Relaxed surfaces of C6TiHf5 (C2/m)

Miller indices refer to the conventional cell with roughly a = 5.6 Å, b = 9.7 Å, c = 5.6 Å, beta = 109.5°. A slab's termination, or an adsorbate's site, needn't be the most stable one. Unless it was free, the lattice is the bulk crystal's, which may come from another functional.

A (10-1) slab (30 C, 25 Hf and 5 Ti atoms), relaxed in r2SCAN:
60
Lattice="6.4994 0 0 0 9.7494 0 0 0 24.2505" pbc="T T F"
C 3.245 0 7.512
C 3.278 3.283 7.54
C 6.472 3.28 7.535
C 3.278 6.467 7.54
C 6.472 6.469 7.535
C 0.003 0 7.566
Hf 1.618 1.627 7.599
Hf 4.879 1.642 7.597
Hf 1.625 4.875 7.596
Hf 1.618 8.123 7.599
Hf 4.879 8.108 7.597
Ti 4.873 4.875 7.703
Hf 3.252 0 9.842
Ti 6.495 0 9.835
C 1.601 1.602 9.808
C 4.899 1.599 9.81
Hf 0.006 3.246 9.849
Hf 3.243 3.252 9.847
C 1.627 4.875 9.844
C 4.872 4.875 9.799
Hf 0.006 6.503 9.849
Hf 3.243 6.498 9.847
C 1.601 8.148 9.808
C 4.899 8.151 9.81
C 6.497 0 12.093
Hf 1.625 1.62 12.125
Hf 4.874 1.619 12.125
C 0.023 3.273 12.125
C 3.226 3.273 12.125
Ti 1.625 4.875 12.125
Hf 4.874 4.875 12.125
C 0.023 6.476 12.125
C 3.226 6.476 12.125
Hf 1.625 8.129 12.125
Hf 4.874 8.131 12.125
C 3.252 0 12.157
Ti 3.254 0 14.415
Hf 6.497 0 14.409
C 1.648 1.602 14.443
C 4.85 1.599 14.44
Hf 3.244 3.246 14.401
Hf 0.006 3.252 14.403
C 1.622 4.875 14.407
Hf 0.006 6.498 14.403
Hf 3.244 6.503 14.401
C 1.648 8.148 14.443
C 4.85 8.151 14.44
C 4.877 4.875 14.451
Ti 4.876 4.875 16.548
C 0.005 0 16.738
C 3.247 0 16.684
Hf 1.632 1.627 16.651
Hf 4.869 1.642 16.654
C 3.277 3.28 16.715
C 6.471 3.283 16.711
Hf 1.625 4.875 16.654
C 3.277 6.469 16.715
C 6.471 6.467 16.711
Hf 1.632 8.123 16.651
Hf 4.869 8.108 16.654

A (131) slab (30 C, 25 Hf and 5 Ti atoms), relaxed in r2SCAN:
60
Lattice="7.2665 0 0 2.9049 8.7171 0 0 0 24.2597" pbc="T T F"
C 5.098 0.765 7.539
C 7.951 2.196 7.542
C 3.668 3.619 7.538
C 6.53 5.044 7.548
C 5.086 7.991 7.509
Hf 7.255 0.014 7.598
Hf 2.925 1.466 7.6
Hf 8.705 4.354 7.603
Hf 4.36 5.792 7.599
C 9.443 6.535 7.566
Hf 7.274 7.261 7.604
Ti 5.816 2.905 7.713
C 2.906 1.453 9.843
C 5.812 2.906 9.803
C 8.728 4.389 9.817
C 4.325 5.823 9.814
Ti 2.182 6.536 9.841
C 7.297 7.253 9.81
Hf 5.079 7.992 9.846
C 2.899 8.686 9.813
Hf 5.083 0.721 9.854
Hf 0.734 2.177 9.853
Hf 3.626 3.634 9.856
Hf 6.546 5.089 9.852
C 5.053 0.737 12.129
Ti 2.906 1.453 12.13
C 0.76 2.168 12.131
Hf 5.809 2.908 12.147
C 3.625 3.602 12.134
Hf 1.452 4.359 12.131
Hf 4.359 5.811 12.13
C 2.179 6.537 12.093
Hf 7.265 7.263 12.129
C 5.093 8.021 12.126
Hf 2.909 8.714 12.113
C 6.539 5.085 12.167
Hf 5.078 0.728 14.406
C 2.907 1.453 14.417
Hf 0.73 2.184 14.406
C 5.819 2.937 14.447
Hf 3.638 3.63 14.414
C 8.687 4.369 14.45
Ti 6.536 5.087 14.418
C 4.393 5.8 14.446
Hf 9.438 6.533 14.407
C 7.256 7.233 14.443
Hf 5.091 7.988 14.404
C 2.905 8.716 14.456
Ti 7.263 0 16.547
C 5.128 0.709 16.717
Hf 2.887 1.44 16.66
C 0.714 2.14 16.72
Hf 5.824 2.891 16.662
Hf 8.71 4.362 16.656
C 6.542 5.088 16.693
Hf 4.357 5.83 16.66
C 9.454 6.578 16.711
Hf 7.279 7.269 16.656
C 5.05 8.004 16.721
C 3.631 3.631 16.75

A (131) slab (24 C, 20 Hf and 4 Ti atoms), relaxed in RPBE:
48
Lattice="7.3246 0 0 2.9309 8.7907 0 0 0 22.0183" pbc="T T F"
C 5.138 0.773 7.53
C 8.014 2.215 7.531
C 3.698 3.649 7.525
C 6.583 5.088 7.53
C 9.52 6.591 7.545
C 5.128 8.06 7.496
Hf 7.312 0.012 7.608
Hf 2.946 1.478 7.609
Hf 8.776 4.392 7.609
Hf 4.394 5.844 7.604
Hf 7.334 7.323 7.609
Ti 5.862 2.929 7.716
C 5.859 2.93 9.833
C 8.799 4.428 9.843
C 4.358 5.874 9.84
C 7.358 7.315 9.839
C 2.922 8.758 9.845
Hf 5.123 0.727 9.875
C 2.928 1.465 9.877
Hf 0.738 2.195 9.875
Hf 3.656 3.665 9.873
Hf 6.598 5.132 9.859
Ti 2.199 6.594 9.869
Hf 5.121 8.061 9.869
Ti 2.926 1.465 12.149
Hf 1.47 4.394 12.145
Hf 4.387 5.864 12.143
C 9.522 6.594 12.141
Hf 7.327 7.331 12.144
Hf 2.935 8.789 12.149
C 5.092 0.744 12.179
C 0.767 2.185 12.179
Hf 5.852 2.926 12.159
C 3.651 3.631 12.176
C 6.591 5.129 12.186
C 5.134 8.091 12.173
Ti 6.588 5.13 14.302
Hf 5.116 0.736 14.409
Hf 8.056 2.215 14.414
Hf 3.674 3.667 14.409
Hf 9.504 6.581 14.409
Hf 5.138 8.046 14.41
C 2.93 1.467 14.473
C 5.867 2.971 14.488
C 8.752 4.41 14.493
C 4.436 5.844 14.487
C 7.312 7.286 14.488
C 10.253 8.789 14.522

A (131) slab with N added as an adsorbate (24 C, 20 Hf, 1 N and 4 Ti atoms), relaxed in RPBE with the first 24 atoms held:
49
Lattice="7.3246 0 0 2.9309 8.7907 0 0 0 22.0183" pbc="T T F"
C 5.128 8.06 6.246
C 5.138 0.773 6.28
C 8.014 2.215 6.281
C 3.698 3.649 6.275
C 6.583 5.088 6.28
C 9.52 6.591 6.295
Hf 7.312 0.012 6.358
Hf 2.946 1.478 6.359
Hf 8.776 4.392 6.359
Hf 4.394 5.844 6.354
Hf 7.334 7.323 6.359
Ti 5.862 2.929 6.466
Hf 5.123 0.727 8.625
C 2.928 1.465 8.627
Hf 0.738 2.195 8.625
C 5.859 2.93 8.583
Hf 3.656 3.665 8.623
C 8.799 4.428 8.593
Hf 6.598 5.132 8.609
C 4.358 5.874 8.59
Ti 2.199 6.594 8.619
C 7.358 7.315 8.589
Hf 5.121 8.061 8.619
C 2.922 8.758 8.595
C 5.094 0.742 10.932
Ti 2.925 1.473 10.869
C 0.767 2.18 10.92
Hf 5.85 2.922 10.898
C 3.654 3.629 10.936
Hf 1.483 4.395 10.888
C 6.593 5.129 10.946
Hf 4.387 5.864 10.903
C 9.523 6.597 10.893
Hf 7.331 7.334 10.887
C 5.142 8.092 10.942
Hf 2.931 8.785 10.892
Ti 6.698 5.065 13.038
Hf 8.034 2.201 13.147
Hf 5.126 0.739 13.154
C 2.92 1.468 13.24
C 5.858 2.95 13.232
Hf 3.654 3.586 13.184
C 8.663 4.397 13.193
Hf 9.434 6.618 13.191
Hf 5.159 8.146 13.155
C 7.305 0.012 13.264
C 4.46 5.853 13.289
C 7.301 7.29 13.272
N 3.811 5.585 14.373

A (131) slab with N added as an adsorbate (24 C, 20 Hf, 1 N and 4 Ti atoms), relaxed in RPBE with the first 24 atoms held:
49
Lattice="7.3246 0 0 2.9309 8.7907 0 0 0 22.0183" pbc="T T F"
C 5.128 8.06 6.246
C 5.138 0.773 6.28
C 8.014 2.215 6.281
C 3.698 3.649 6.275
C 6.583 5.088 6.28
C 9.52 6.591 6.295
Hf 7.312 0.012 6.358
Hf 2.946 1.478 6.359
Hf 8.776 4.392 6.359
Hf 4.394 5.844 6.354
Hf 7.334 7.323 6.359
Ti 5.862 2.929 6.466
Hf 5.123 0.727 8.625
C 2.928 1.465 8.627
Hf 0.738 2.195 8.625
C 5.859 2.93 8.583
Hf 3.656 3.665 8.623
C 8.799 4.428 8.593
Hf 6.598 5.132 8.609
C 4.358 5.874 8.59
Ti 2.199 6.594 8.619
C 7.358 7.315 8.589
Hf 5.121 8.061 8.619
C 2.922 8.758 8.595
C 5.088 0.744 10.927
Ti 2.924 1.455 10.87
C 0.765 2.187 10.92
Hf 5.854 2.922 10.897
C 3.654 3.629 10.943
Hf 1.481 4.394 10.877
Hf 4.388 5.87 10.902
C 2.199 6.595 10.892
Hf 7.326 7.336 10.888
C 5.142 8.094 10.937
Hf 2.935 8.786 10.902
C 6.597 5.126 10.951
Ti 6.707 5.082 13.039
Hf 8.037 2.21 13.147
Hf 3.636 3.577 13.15
C 7.292 0.062 13.232
Hf 5.124 0.744 13.152
C 2.917 1.484 13.234
C 5.853 2.991 13.242
C 8.702 4.418 13.224
Hf 9.435 6.615 13.183
Hf 5.162 8.128 13.189
C 4.455 5.82 13.283
C 7.323 7.318 13.265
N 4.08 6.402 14.374

A (131) slab with N added as an adsorbate (24 C, 20 Hf, 1 N and 4 Ti atoms), relaxed in RPBE with the first 24 atoms held:
49
Lattice="7.3246 0 0 2.9309 8.7907 0 0 0 22.0183" pbc="T T F"
C 5.128 8.06 6.246
C 5.138 0.773 6.28
C 8.014 2.215 6.281
C 3.698 3.649 6.275
C 6.583 5.088 6.28
C 9.52 6.591 6.295
Hf 7.312 0.012 6.358
Hf 2.946 1.478 6.359
Hf 8.776 4.392 6.359
Hf 4.394 5.844 6.354
Hf 7.334 7.323 6.359
Ti 5.862 2.929 6.466
Hf 5.123 0.727 8.625
C 2.928 1.465 8.627
Hf 0.738 2.195 8.625
C 5.859 2.93 8.583
Hf 3.656 3.665 8.623
C 8.799 4.428 8.593
Hf 6.598 5.132 8.609
C 4.358 5.874 8.59
Ti 2.199 6.594 8.619
C 7.358 7.315 8.589
Hf 5.121 8.061 8.619
C 2.922 8.758 8.595
Hf 0.006 0 10.886
C 5.093 0.749 10.921
Ti 2.926 1.461 10.863
C 0.765 2.184 10.93
Hf 5.857 2.927 10.899
C 3.645 3.631 10.944
Hf 1.466 4.393 10.885
C 6.591 5.122 10.941
Hf 4.393 5.863 10.898
C 2.2 6.592 10.908
Hf 7.315 7.332 10.896
C 5.134 8.093 10.934
Hf 5.133 0.749 13.146
Ti 6.674 5.047 13.104
Hf 9.431 6.631 13.149
C 2.939 1.479 13.245
Hf 8.046 2.204 13.155
C 5.884 2.96 13.238
Hf 3.639 3.573 13.153
C 7.384 7.349 13.203
Hf 5.155 8.141 13.184
C 0.013 0.012 13.271
C 8.746 4.414 13.268
C 4.433 5.827 13.285
N 5.165 6.104 14.31

A (10-1) slab (24 C, 20 Hf and 4 Ti atoms), relaxed in RPBE:
48
Lattice="6.552 0 0 0 9.8256 0 0 0 22.0135" pbc="T T F"
C 0.003 0 7.539
C 3.272 0 7.496
C 3.306 3.311 7.526
C 6.525 3.307 7.525
C 3.306 6.515 7.526
C 6.525 6.519 7.525
Hf 1.629 1.64 7.606
Hf 4.921 1.654 7.604
Hf 1.638 4.913 7.61
Hf 1.629 8.186 7.606
Hf 4.921 8.172 7.604
Ti 4.911 4.913 7.714
C 1.614 1.614 9.836
C 4.939 1.612 9.839
C 4.911 4.913 9.834
C 1.614 8.211 9.836
C 4.939 8.213 9.839
Hf 3.278 0 9.851
Ti 6.549 0 9.869
Hf 0.004 3.275 9.872
Hf 3.271 3.277 9.873
C 1.64 4.913 9.884
Hf 3.271 6.548 9.873
Hf 0.004 6.551 9.872
C 6.55 0 12.13
Hf 1.634 1.638 12.141
Hf 4.919 1.635 12.141
Ti 1.641 4.913 12.145
Hf 1.634 8.187 12.141
Hf 4.919 8.19 12.141
C 3.279 0 12.179
C 0.024 3.299 12.177
C 3.251 3.301 12.175
Hf 4.912 4.913 12.163
C 0.024 6.527 12.177
C 3.251 6.525 12.175
Ti 3.279 0 14.299
Hf 0 0 14.404
Hf 0.009 3.273 14.407
Hf 3.269 3.259 14.409
Hf 0.009 6.553 14.407
Hf 3.269 6.566 14.409
C 1.665 1.606 14.489
C 4.884 1.602 14.487
C 1.635 4.913 14.475
C 4.918 4.913 14.518
C 1.665 8.22 14.489
C 4.884 8.224 14.487

A (10-1) slab with N added as an adsorbate (24 C, 20 Hf, 1 N and 4 Ti atoms), relaxed in RPBE with the first 24 atoms held:
49
Lattice="6.552 0 0 0 9.8256 0 0 0 22.0135" pbc="T T F"
C 3.272 0 6.246
C 0.003 0 6.289
C 3.306 3.311 6.276
C 6.525 3.307 6.275
C 3.306 6.515 6.276
C 6.525 6.519 6.275
Hf 1.629 1.64 6.356
Hf 4.921 1.654 6.354
Hf 1.638 4.913 6.36
Hf 1.629 8.186 6.356
Hf 4.921 8.172 6.354
Ti 4.911 4.913 6.464
Hf 3.278 0 8.601
Ti 6.549 0 8.619
C 1.614 1.614 8.586
C 4.939 1.612 8.589
Hf 0.004 3.275 8.622
Hf 3.271 3.277 8.623
C 1.64 4.913 8.634
C 4.911 4.913 8.584
Hf 3.271 6.548 8.623
Hf 0.004 6.551 8.622
C 1.614 8.211 8.586
C 4.939 8.213 8.589
Hf 1.623 1.639 10.901
Hf 4.922 1.636 10.9
C 0.022 3.304 10.929
C 3.248 3.305 10.936
Ti 1.634 4.921 10.87
Hf 4.913 4.914 10.903
C 0.029 6.525 10.93
C 3.25 6.527 10.924
Hf 1.627 8.177 10.867
Hf 4.918 8.191 10.889
C 3.274 9.821 10.936
C 6.545 9.824 10.891
Ti 3.192 9.744 13.033
Hf 3.226 3.345 13.147
C 1.758 1.583 13.215
Hf 0.041 3.34 13.18
C 1.648 4.914 13.24
Hf 0.001 6.557 13.155
Hf 3.284 6.572 13.151
C 1.682 8.228 13.235
C 4.909 8.2 13.234
Hf 0.053 9.775 13.179
C 4.857 1.592 13.288
C 4.932 4.928 13.258
N 5.564 1.668 14.37

A (10-1) slab with N added as an adsorbate (24 C, 20 Hf, 1 N and 4 Ti atoms), relaxed in RPBE with the first 24 atoms held:
49
Lattice="6.552 0 0 0 9.8256 0 0 0 22.0135" pbc="T T F"
C 3.272 0 6.246
C 0.003 0 6.289
C 3.306 3.311 6.276
C 6.525 3.307 6.275
C 3.306 6.515 6.276
C 6.525 6.519 6.275
Hf 1.629 1.64 6.356
Hf 4.921 1.654 6.354
Hf 1.638 4.913 6.36
Hf 1.629 8.186 6.356
Hf 4.921 8.172 6.354
Ti 4.911 4.913 6.464
Hf 3.278 0 8.601
Ti 6.549 0 8.619
C 1.614 1.614 8.586
C 4.939 1.612 8.589
Hf 0.004 3.275 8.622
Hf 3.271 3.277 8.623
C 1.64 4.913 8.634
C 4.911 4.913 8.584
Hf 3.271 6.548 8.623
Hf 0.004 6.551 8.622
C 1.614 8.211 8.586
C 4.939 8.213 8.589
C 3.278 -0.001 10.941
C 6.547 0.002 10.898
Hf 1.629 1.648 10.893
Hf 4.918 1.642 10.901
C 0.029 3.302 10.93
C 3.245 3.302 10.938
Ti 1.638 4.912 10.875
Hf 4.913 4.909 10.918
C 0.028 6.53 10.927
C 3.247 6.53 10.921
Hf 1.63 8.172 10.864
Hf 4.919 8.19 10.886
Ti 3.198 9.745 13.027
Hf 0.068 9.785 13.145
C 1.669 1.611 13.227
Hf 0.051 3.327 13.188
Hf 3.224 3.331 13.187
C 4.915 4.989 13.225
Hf 0.002 6.558 13.155
Hf 3.275 6.572 13.154
C 1.667 8.248 13.212
C 4.88 8.244 13.25
C 4.859 1.578 13.279
C 1.637 4.933 13.276
N 4.977 2.239 14.385

A (10-1) slab with N added as an adsorbate (24 C, 20 Hf, 1 N and 4 Ti atoms), relaxed in RPBE with the first 24 atoms held:
49
Lattice="6.552 0 0 0 9.8256 0 0 0 22.0135" pbc="T T F"
C 3.272 0 6.246
C 0.003 0 6.289
C 3.306 3.311 6.276
C 6.525 3.307 6.275
C 3.306 6.515 6.276
C 6.525 6.519 6.275
Hf 1.629 1.64 6.356
Hf 4.921 1.654 6.354
Hf 1.638 4.913 6.36
Hf 1.629 8.186 6.356
Hf 4.921 8.172 6.354
Ti 4.911 4.913 6.464
Hf 3.278 0 8.601
Ti 6.549 0 8.619
C 1.614 1.614 8.586
C 4.939 1.612 8.589
Hf 0.004 3.275 8.622
Hf 3.271 3.277 8.623
C 1.64 4.913 8.634
C 4.911 4.913 8.584
Hf 3.271 6.548 8.623
Hf 0.004 6.551 8.622
C 1.614 8.211 8.586
C 4.939 8.213 8.589
Hf 1.63 1.64 10.904
Hf 4.93 1.636 10.902
C 0.026 3.304 10.927
C 3.252 3.306 10.939
Ti 1.637 4.915 10.885
Hf 4.917 4.919 10.894
C 0.02 6.528 10.93
C 3.25 6.526 10.923
Hf 1.634 8.187 10.888
Hf 4.926 8.18 10.868
C 0.001 9.823 10.892
C 3.283 9.819 10.935
Ti 3.361 9.744 13.033
Hf 3.252 6.57 13.148
C 4.79 1.575 13.215
Hf 3.301 3.339 13.152
Hf 6.524 3.335 13.183
C 1.618 4.926 13.215
Hf 0.012 6.556 13.154
C 1.639 8.193 13.237
C 4.867 8.228 13.232
Hf 6.499 9.777 13.179
C 1.689 1.586 13.266
C 4.898 4.906 13.272
N 1.001 1.672 14.364
